Relaxed structures from a DFT study of interstitial O near the interface of amorphous HfO2 on amorphous In3GaZn2O8

They can include metastable forms and reference structures, such as a clean host or a free molecule. Learned potentials proposed many of the starting structures, and made any amorphous part.

A periodic cell (Ga20Hf80In60O321Zn40), relaxed in HSE06:
521
Lattice="11 11 0 -11 11 0 0 0 26.6804" pbc="T T T"
O 4.344 5.784 0.329
In 1.718 9.242 0.271
O 4.339 16.784 0.327
In 1.716 20.243 0.263
O -5.959 11.033 0.532
O 5.045 11.034 0.533
O -7.525 8.289 0.717
O 3.479 8.29 0.718
Ga 0.828 4.08 0.754
Ga 0.83 15.078 0.757
O -0.498 5.395 0.921
O -0.495 16.395 0.917
In -1.362 1.829 0.957
In -1.363 12.827 0.96
O 0.408 7.784 1.12
Zn -5.939 12.889 1.112
Zn 5.058 12.892 1.11
O 0.409 18.783 1.115
O -3.971 5.316 1.426
Zn -4.101 7.403 1.423
Zn 6.9 7.397 1.422
O -3.971 16.313 1.428
O -3.576 9.673 1.47
O 7.423 9.675 1.468
O -2.146 7.361 1.566
O -2.146 18.359 1.564
In -1.396 9.403 1.796
In -1.4 20.403 1.788
O 0.596 2.593 1.913
O 0.691 10.215 1.897
In -9.106 11.945 1.927
In 1.896 11.943 1.931
O 0.6 13.591 1.918
O 0.685 21.217 1.888
O 1.937 5.073 1.962
In -6.158 9.524 1.958
In 4.847 9.524 1.959
O 1.937 16.071 1.967
In 3.655 6.533 2.105
In 3.652 17.532 2.105
Zn -3.791 11.418 2.298
Zn 7.204 11.423 2.29
In -2.106 16.273 2.349
In -2.109 5.278 2.354
Ga 0.727 6.462 2.407
O -7.448 13.154 2.435
O 3.552 13.155 2.434
Zn -5.066 15.139 2.443
Zn 5.931 15.142 2.437
Ga 0.727 17.461 2.403
O -1.772 11.415 2.486
O 9.222 11.417 2.48
O -4.559 13.293 2.512
O 6.44 13.295 2.511
O -1.835 3.215 2.77
O -5.63 7.633 2.755
O 5.374 7.632 2.756
O -1.832 14.212 2.768
O -7.903 10.412 2.917
O 3.101 10.409 2.92
Zn 3.015 3.823 3.263
O 2.111 7.366 3.267
Zn 3.017 14.822 3.271
O 2.108 18.367 3.265
O 4.597 5.042 3.44
O 4.598 16.043 3.439
O -5.248 10.714 3.543
O 5.756 10.714 3.544
O -0.518 5.986 3.658
In 1.513 9.258 3.693
O -0.516 16.979 3.654
In 1.505 20.258 3.681
Zn -6.809 11.845 3.849
Zn 4.193 11.846 3.847
O -0.761 9.104 3.886
O -0.768 20.101 3.876
In -0.012 3.347 4.003
Zn -3.238 13.443 3.97
Zn 7.754 13.451 3.973
In -0.007 14.345 4.005
O -3.121 5.634 4.239
O -3.117 16.628 4.235
O 0.631 1.274 4.299
O 0.635 12.277 4.32
In -1.085 11.118 4.535
In 9.905 11.117 4.518
O 1.831 4 4.741
In -5.256 6.588 4.658
In 5.746 6.585 4.661
In -1.788 7.396 4.671
In -1.791 18.39 4.659
O 1.836 14.994 4.752
O -3.745 8.105 4.858
O 7.255 8.103 4.867
O -3.018 11.683 4.938
O 7.977 11.688 4.944
In -4.397 9.941 5.314
In 6.606 9.942 5.318
O -7.561 12.306 5.509
O 3.43 12.316 5.499
O -1.221 3.681 5.633
O -1.218 14.667 5.635
O 3.805 6.912 5.659
O -9.191 9.318 5.73
O 1.814 9.3 5.742
O -3.953 14.091 5.682
O 7.04 14.109 5.682
O 3.798 17.906 5.659
Ga -2.928 15.652 5.848
Ga -2.93 4.664 5.853
In 2.576 5.267 6.201
In -9.509 12.071 6.232
In 2.577 16.26 6.216
O -6.295 9.702 6.302
O 4.71 9.714 6.306
In 1.492 12.102 6.266
O -4.696 16.512 6.342
O -4.701 5.534 6.354
Ga -7.688 8.468 6.494
Ga 3.326 8.472 6.503
O -0.389 11.015 6.545
O 10.6 11.001 6.52
O -1.124 18.897 6.542
O -1.127 7.913 6.554
Ga -6.773 11.389 6.916
Ga 4.227 11.408 6.899
Zn -5.513 14.577 6.86
Zn 5.487 14.611 6.875
Zn 0.287 9.159 6.98
In -3.406 12.42 6.955
In 7.583 12.431 6.951
Zn 0.281 20.148 6.968
O -3.569 10.353 7.184
O 7.395 10.366 7.207
O -2.205 5.307 7.449
O -5.464 12.552 7.408
O 5.529 12.579 7.396
O 3.823 4.266 7.457
O 1.001 5.495 7.477
O 3.813 15.268 7.494
O -2.211 16.287 7.451
O 0.988 16.492 7.467
In -0.454 3.96 7.657
In -0.447 14.947 7.66
O 0.798 2.221 7.875
Ga -1.873 7.036 7.945
O -8.307 11.257 7.901
O 2.716 11.276 7.91
O 0.826 13.23 7.929
Ga -1.869 18.018 7.931
O -1.957 2.307 8.061
O -1.948 13.295 8.071
Zn -4.661 6.069 8.174
O 2.816 8.101 8.235
Zn -4.631 17.025 8.165
O 2.754 19.09 8.211
In -0.742 11.549 8.593
In 10.246 11.562 8.556
O 7.523 7.537 8.728
O -3.48 7.557 8.751
O -4.678 15.052 8.802
O 6.312 15.098 8.802
O 0.469 9.745 8.866
O 0.424 20.752 8.855
Zn 1.462 6.71 8.963
Zn 1.441 17.691 8.965
In 6.996 9.626 9.079
In -3.956 9.684 9.079
O -0.61 7.007 9.288
Zn -8.897 12.893 9.264
O -0.615 18 9.282
Zn -5.624 12.277 9.441
Zn 5.39 12.299 9.408
Zn 2.125 12.914 9.354
In 4.286 4.451 9.502
In -8.445 9.747 9.508
In 2.602 9.77 9.52
O -6.024 10.288 9.512
In 4.29 15.46 9.542
O 4.991 10.369 9.584
In -3.012 3.358 9.747
O 8.991 10.029 9.732
O -3.726 12.178 9.703
O 7.256 12.27 9.717
In -2.99 14.325 9.743
O -1.003 4.224 9.784
O -5.751 6.429 9.84
O 5.264 6.398 9.81
O -1.966 10.02 9.76
O -7.089 13.453 9.816
O -0.971 15.221 9.776
O 3.976 13.452 9.894
O 2.659 5.637 10.218
O 2.627 16.627 10.233
Ga -0.541 19.777 10.248
Ga -0.495 8.781 10.261
O -0.641 1.195 10.507
O -0.617 12.169 10.535
O 1.354 7.979 10.679
O -8.758 11.432 10.707
O 2.318 11.432 10.737
O 1.297 19.028 10.69
Ga -1.227 5.889 10.771
Ga -1.219 16.877 10.772
In 6.987 7.026 10.989
In -4.002 7.07 10.985
O 1.576 3.005 11.118
In 3.773 7.169 11.091
In 3.735 18.133 11.141
O -3.022 5.266 11.163
O 6.614 9.043 11.155
O -4.309 9.113 11.19
In 8.46 11.572 11.24
O 1.655 13.95 11.18
O -3.008 16.246 11.153
O -1.843 7.642 11.335
In -2.55 11.576 11.323
O -1.861 18.639 11.319
O -7.485 9.102 11.541
Ga -5.889 10.005 11.469
In -0.44 3.019 11.586
O 3.55 9.124 11.562
Ga 5.142 10.111 11.554
In -0.382 14.009 11.556
O -5.81 11.902 11.728
O -2.454 13.719 11.747
O -2.528 2.698 11.778
Zn -10.326 11.356 11.799
Zn 0.743 11.365 11.82
In 3.556 12.915 11.929
In -7.658 12.998 11.854
O 3.995 4.059 12.107
In 1.987 4.816 12.072
O -0.129 9.634 12.055
O 4.046 15.088 12.112
In 2.021 15.762 12.114
O -0.233 20.662 12.069
O -0.159 5.216 12.165
O 5.419 11.87 12.222
O -0.131 16.223 12.16
O 5.38 6.73 12.533
O -5.599 6.791 12.548
O -4.654 12.255 12.468
In 1.385 8.317 12.761
In 1.31 19.322 12.768
Zn -2.974 4.219 12.907
Zn -2.979 15.181 12.901
O 8.045 10.684 13.022
O -0.159 1.509 13.147
In -1.799 8.741 13.11
O -0.127 12.517 13.141
O 2.595 17.591 13.141
In -1.901 19.778 13.076
O 2.602 6.574 13.168
O -2.628 10.693 13.194
Ga 4.932 5.082 13.275
Ga 4.969 16.131 13.278
O -5.729 10.005 13.56
O -8.349 12.045 13.563
O 2.64 12.019 13.584
O 5.203 9.847 13.675
O -4.621 15.136 13.82
O 6.377 15.12 13.81
O 1.235 3.922 13.927
O -0.244 7.469 13.858
Zn -5.112 8.143 13.941
O -0.306 18.493 13.85
Zn 5.855 8.03 13.971
O 1.229 14.936 13.966
O 7.716 7.728 14.099
O -3.266 7.76 14.109
Hf 6.36 11.41 14.212
Zn -7.581 10.403 14.317
Zn 3.374 10.374 14.341
O -1.815 4.6 14.417
Hf -0.023 5.56 14.376
Hf -4.493 11.429 14.376
O -1.814 15.595 14.413
Hf -0.035 16.58 14.36
O -8.734 8.797 14.605
Zn -1.201 11.627 14.611
Hf 1.203 2.03 14.691
O 2.256 8.762 14.653
Zn 9.796 11.745 14.692
Hf 1.176 13.026 14.692
O 4.305 5.29 15.022
O 4.321 16.336 15.016
O 5.223 12.931 15.105
O -5.746 12.913 15.152
Hf 3.143 18.035 15.332
Hf 3.132 6.992 15.355
O 0.504 10.931 15.397
O -10.497 10.969 15.387
O 8.082 11.473 15.381
O -2.848 11.397 15.542
Zn -2.724 6.721 15.577
O -6.093 8.044 15.629
O -0.578 13.413 15.646
Zn -2.716 17.704 15.569
O -0.55 2.46 15.652
O 4.9 7.965 15.679
O 1.488 5.895 15.825
Hf -5.175 14.901 15.786
Hf 5.817 14.908 15.779
O 1.488 16.952 15.791
O -0.992 5.954 16.249
O -5.159 10.745 16.232
O 5.876 10.764 16.186
O -8.53 13.385 16.237
O 2.464 13.365 16.241
O -0.985 16.948 16.245
O -7.875 10.732 16.274
O 3.135 10.711 16.304
Hf -1.745 3.872 16.438
O -4.049 5.456 16.399
O -3.501 13.8 16.4
O 7.482 13.822 16.396
Hf -1.726 14.854 16.425
O -4.046 16.449 16.402
Hf 1.387 9.737 16.691
Hf -9.616 9.756 16.676
Hf 4.349 12.214 16.849
Hf -6.65 12.21 16.874
O -3.346 7.938 17.089
O 7.654 7.938 17.067
Hf -5.174 8.925 17.216
Hf 5.823 8.929 17.201
O 2.495 18.855 17.239
O 2.479 7.823 17.261
Hf 7.792 11.926 17.312
O 4.649 14.406 17.347
O -0.2 8.295 17.399
Hf -3.176 11.946 17.418
O -6.333 14.402 17.363
O -0.191 19.298 17.377
O 0.147 4.124 17.602
Hf 0.649 6.418 17.641
O 0.166 15.114 17.583
Hf 0.656 17.42 17.622
O -1.506 10.697 17.749
O 9.48 10.699 17.664
Hf 2.03 3.328 17.916
Hf 2.051 14.323 17.914
O -1.745 2.094 18.238
O -2.353 4.671 18.222
O -2.34 15.662 18.213
O 5.956 12.279 18.323
O -1.717 13.101 18.276
Hf -1.944 19.819 18.338
Hf -3.907 6.025 18.363
O -5.699 7.386 18.427
O 5.326 7.395 18.441
Hf -1.944 8.815 18.376
O -5.051 12.277 18.356
Hf -3.896 17.021 18.36
O -6.498 9.901 18.539
O 4.512 9.895 18.535
O -3.771 10.028 18.548
O 7.234 10.031 18.52
O -9.702 10.691 18.471
O 1.313 10.678 18.494
O 2.19 5.194 18.716
O -7.632 12.898 18.692
O 3.384 12.887 18.687
O 2.194 16.206 18.698
O 0.905 2.151 19.129
O 0.927 13.152 19.139
Hf -0.506 0.582 19.226
Hf -0.474 11.58 19.265
O -4.999 15.816 19.345
O 5.988 15.812 19.335
Hf -0.936 3.693 19.436
Hf -7.367 8.162 19.407
Hf 3.649 8.154 19.417
Hf -0.915 14.702 19.437
O -0.298 5.899 19.512
O -2.649 7.196 19.519
Hf -5.75 14.009 19.463
Hf 5.255 13.998 19.454
O -0.293 16.893 19.5
O -2.631 18.202 19.501
O 1.538 7.739 19.775
O 1.529 18.748 19.755
O -0.962 9.479 20.036
Hf -5.105 10.7 20.048
Hf 5.911 10.7 20.03
O -0.967 20.506 19.993
Hf -8.497 11.695 20.103
Hf 2.524 11.685 20.103
O -4.159 13.452 20.521
O 6.841 13.452 20.519
Hf 1.547 5.796 20.64
Hf 1.548 16.804 20.629
O -1.161 1.959 20.701
O -2.273 4.515 20.734
O 3.65 6.56 20.666
O -6.479 12.046 20.741
O 4.538 12.041 20.734
O -1.139 12.964 20.724
O -2.264 15.512 20.731
O 3.642 17.566 20.659
O -8.275 9.737 20.756
O 2.742 9.727 20.765
O -5.929 9.028 20.916
O 5.088 9.032 20.917
O 0.494 4.01 21.038
O -10.358 11.205 21.003
O 0.665 11.198 21.024
O 0.513 15.016 21.037
Hf -1.681 6.353 21.149
Hf -1.682 17.354 21.14
Hf 0.73 9.084 21.211
O -6.693 14.697 21.163
O 4.315 14.694 21.158
Hf 0.717 20.094 21.194
O -3.677 10.64 21.398
O 7.335 10.642 21.384
O -8.694 12.94 21.728
O 2.324 12.939 21.726
O 0.125 6.991 21.894
O 0.122 17.997 21.877
Hf -3.499 3.502 22.002
Hf -3.495 14.502 22.003
Hf 0.322 2.164 22.081
O -2.938 7.616 22.112
Hf 0.347 13.17 22.089
O -2.941 18.614 22.104
Hf 4.404 5.498 22.244
Hf 4.402 16.499 22.234
O -4.58 5.221 22.395
O -4.578 16.217 22.396
O 2.27 5.645 22.541
O 2.269 16.65 22.534
Hf -7.094 9.15 22.611
Hf 3.919 9.152 22.611
Hf -2.771 9.53 22.672
Hf 8.222 9.528 22.666
Hf -6.837 13.157 22.664
Hf 4.171 13.159 22.664
O 1.984 8.569 22.84
O -0.756 9.409 22.816
O 1.97 19.574 22.828
O -0.764 20.412 22.797
O -2.133 5.365 23.081
O -6.787 11.045 23.129
O 4.217 11.049 23.13
O -2.132 16.364 23.078
O -2.092 2.624 23.28
O -6.198 7.381 23.279
O 4.81 7.38 23.281
O -4.797 13.37 23.263
O 6.208 13.37 23.264
O -2.1 13.628 23.291
O 4.045 4.054 23.648
O 4.046 15.058 23.641
O 0.603 0.69 23.721
O 0.609 11.693 23.731
O 0.432 3.262 23.821
Hf -3.724 6.593 23.806
Hf 1.359 6.873 23.828
O 0.434 14.265 23.826
Hf -3.723 17.59 23.803
Hf 1.358 17.874 23.821
O 8.626 10.917 24.248
O -3.704 8.653 24.269
O 7.294 8.651 24.266
O -2.372 10.921 24.254
Hf -1.275 4.224 24.557
O -7.785 12.834 24.57
O 3.221 12.84 24.572
Hf -1.28 15.225 24.561
Hf -0.476 10.261 24.699
Hf -3.456 12.709 24.677
Hf 7.549 12.707 24.674
Hf -0.477 21.259 24.689
O -0.056 5.92 24.916
O -7.246 9.213 24.852
O 3.766 9.214 24.853
O -4.856 11.202 24.946
O 6.146 11.203 24.945
O -0.056 16.922 24.909
O -5.233 5.814 25.006
O 5.769 5.812 25.005
O 2.821 6.314 25.048
O 2.816 17.315 25.044
O 0.599 8.517 25.248
O 0.595 19.517 25.24
Hf 1.174 1.912 25.26
Hf -6.866 11.128 25.272
Hf 4.137 11.13 25.273
Hf 1.176 12.913 25.268
O -2.958 3.514 25.483
O -2.573 6.251 25.483
O -2.958 14.512 25.494
O -2.57 17.246 25.48
Hf 3.85 4.347 25.612
Hf -6.502 7.401 25.592
Hf 4.502 7.401 25.592
Hf 3.851 15.347 25.608
Hf -3.694 9.902 26.077
Hf 7.305 9.9 26.074
O -0.148 0.584 26.191
O -0.404 3.13 26.21
O -1.691 9.161 26.221
O -0.144 11.585 26.202
O -0.402 14.13 26.213
O -1.693 20.159 26.217
O 2.163 3.52 26.284
Zn -4.235 4.692 26.306
O 2.166 14.522 26.287
Zn -4.24 15.689 26.308
Hf -0.967 7.119 26.368
O -5.734 14.198 26.412
O 5.268 14.202 26.413
Hf -0.965 18.118 26.363
O -8.621 11.298 26.506
O 2.382 11.298 26.508
O -4.951 8.315 26.554
O 6.053 8.312 26.554
O -3.042 11.968 26.632
O 7.961 11.97 26.628
